Relaxed surfaces of Na3Nb4O8 (P-6m2)

Miller indices refer to the conventional cell with roughly a = 5.9 Å, c = 17.5 Å. A slab's termination, or an adsorbate's site, needn't be the most stable one. Unless it was free, the lattice is the bulk crystal's, which may come from another functional.

A (11-21) slab (36 Na, 48 Nb and 96 O atoms), relaxed in r2SCAN with the first 64 atoms held:
180
Lattice="10.2614 0 0 5.1307 17.7732 0 0 0 26.5032" pbc="T T F"
O 4.273 3.015 11.261
O 9.404 3.014 11.269
O 6.841 12.023 11.286
O 11.976 12.043 11.289
Na 2.568 4.564 11.523
Na 7.698 4.562 11.531
Nb 8.543 13.321 11.505
Nb 13.682 13.355 11.511
O 6.841 14.453 11.697
O 11.937 14.494 11.703
O 5.986 6.127 11.792
O 11.116 6.127 11.791
Nb 4.276 7.405 12.008
Nb 9.406 7.406 12.007
Na 10.261 16.292 12.007
O 5.986 8.684 12.224
O 11.116 8.684 12.223
O 6.806 0.317 12.311
O 1.71 0.358 12.318
Nb 3.412 1.49 12.51
Nb 8.551 1.456 12.504
Na 7.698 10.247 12.492
Na 12.829 10.249 12.484
O 1.71 2.788 12.729
O 6.846 2.768 12.726
O 4.273 11.797 12.746
O 9.404 11.796 12.753
Na 5.131 4.313 12.987
Na 10.257 4.316 12.987
Nb 5.99 13.075 12.959
Nb 11.121 13.073 12.972
O 9.424 14.252 13.134
O 4.293 14.242 13.193
O 3.421 5.88 13.252
O 8.551 5.88 13.252
Nb 6.841 7.159 13.468
Nb 11.972 7.159 13.468
O 4.293 0.075 13.742
O 3.421 8.438 13.684
O 8.551 8.437 13.684
O 9.424 0.065 13.801
Na 5.131 10.005 13.949
Na 10.257 10.001 13.948
Nb 0.859 1.245 13.963
Nb 5.99 1.242 13.977
O 4.273 2.52 14.19
O 9.404 2.522 14.182
O 6.846 11.549 14.21
O 11.972 11.53 14.207
Na 7.698 4.07 14.444
Nb 13.674 12.827 14.426
Nb 8.551 12.861 14.432
Na 2.568 4.069 14.451
O 6.806 14 14.624
O 11.972 13.96 14.617
O 5.986 5.633 14.712
O 11.116 5.633 14.712
Nb 4.276 6.912 14.928
Nb 9.406 6.912 14.928
Na 5.131 15.798 14.928
O 5.986 8.191 15.144
O 11.116 8.191 15.145
O 6.806 17.596 15.232
O 11.972 17.637 15.239
O 3.328 6.868 7.511
Nb 7.076 8.135 7.779
Nb 12.194 8.113 7.801
O 3.347 9.433 7.928
O 8.466 9.408 7.86
Na 5.143 10.973 7.872
Na 10.283 11.025 7.855
O 4.301 0.838 8.075
O 9.483 0.813 8.101
Nb 5.702 1.983 8.24
Nb 0.604 2.004 8.276
Na 2.703 4.916 8.276
Na 7.87 5.025 8.292
O 4.383 3.373 8.447
O 12.073 12.574 8.444
O 9.496 3.367 8.465
O 6.927 12.548 8.462
Nb 13.381 13.968 8.723
Nb 8.294 13.917 8.758
O 6.057 6.659 8.858
O 11.146 6.676 8.908
O 11.993 15.103 8.939
O 6.873 15.096 9.008
Nb 4.334 7.892 9.083
Nb 9.458 7.917 9.097
O 6.887 0.79 9.251
O 6.001 9.156 9.317
O 11.146 9.204 9.286
O 1.689 0.755 9.418
Na 7.723 10.746 9.518
Na 12.853 10.78 9.53
Nb 3.392 1.902 9.642
Nb 8.551 1.877 9.657
O 1.746 3.229 9.69
O 6.887 3.202 9.654
O 9.416 12.327 9.722
O 4.302 12.35 9.684
Na 5.194 4.836 9.933
Na 10.311 4.841 9.958
Nb 5.976 13.542 10.084
Nb 11.07 13.581 10.07
O 4.341 14.783 10.091
O 9.388 14.779 10.224
O 3.457 6.383 10.332
O 8.575 6.381 10.311
Nb 6.86 7.655 10.564
Nb 11.985 7.661 10.578
Na 5.974 16.549 10.671
O 3.459 8.927 10.769
O 8.574 8.946 10.772
O 4.282 0.516 10.891
O 9.438 0.523 10.88
Na 5.125 10.506 10.988
Na 10.267 10.514 10.992
Nb 5.986 1.717 11.098
Nb 0.867 1.774 11.104
Nb 3.425 0.99 15.377
Nb 8.57 1.038 15.391
Na 7.697 9.742 15.485
Na 12.83 9.736 15.464
O 1.734 2.293 15.64
O 6.855 2.317 15.645
O 4.275 11.296 15.678
O 9.367 11.295 15.673
Nb 11.115 12.531 15.832
Nb 5.975 12.598 15.837
Na 5.129 3.775 15.91
Na 10.252 3.784 15.906
O 4.268 13.785 16.063
O 9.424 13.781 16.074
O 3.456 5.393 16.179
O 8.532 5.39 16.204
Na 11.09 15.547 16.28
Nb 6.831 6.653 16.358
Nb 12.015 6.66 16.383
O 3.448 7.921 16.657
O 14.556 17.348 16.72
Nb 0.847 0.779 16.843
Nb 5.992 0.814 16.838
O 8.524 7.849 16.758
O 9.48 17.357 16.846
Na 5.143 9.522 16.937
Na 10.266 9.454 16.964
O 4.316 2.012 17.218
O 9.441 2.013 17.222
O 11.98 11.046 17.233
O 6.859 11.089 17.277
Nb 8.528 12.422 17.29
Nb 13.626 12.379 17.306
Na 2.633 3.652 17.482
O 5.913 5.08 17.513
O 11.127 5.088 17.493
O 11.925 13.523 17.532
Na 7.795 3.726 17.63
Nb 4.494 6.415 17.714
O 6.859 13.491 17.721
Nb 9.657 6.31 17.823
O 12.027 17.04 17.921
O 5.947 7.701 17.974
O 6.885 17.073 18.015
O 11.067 7.632 18.072
Nb 3.153 0.444 18.208
Nb 8.321 0.43 18.158
O 1.822 1.828 18.453
O 6.98 1.804 18.46
O 4.343 10.879 18.506
O 9.448 10.895 18.473
Na 7.69 9.246 18.566
Na 12.812 9.192 18.604
Nb 5.663 12.284 18.706
Nb 10.841 12.252 18.661
O 4.266 13.428 18.888
O 9.47 13.455 18.856
Na 5.406 3.313 19.14
Na 10.484 3.468 19.123
O 8.89 5.218 19.093
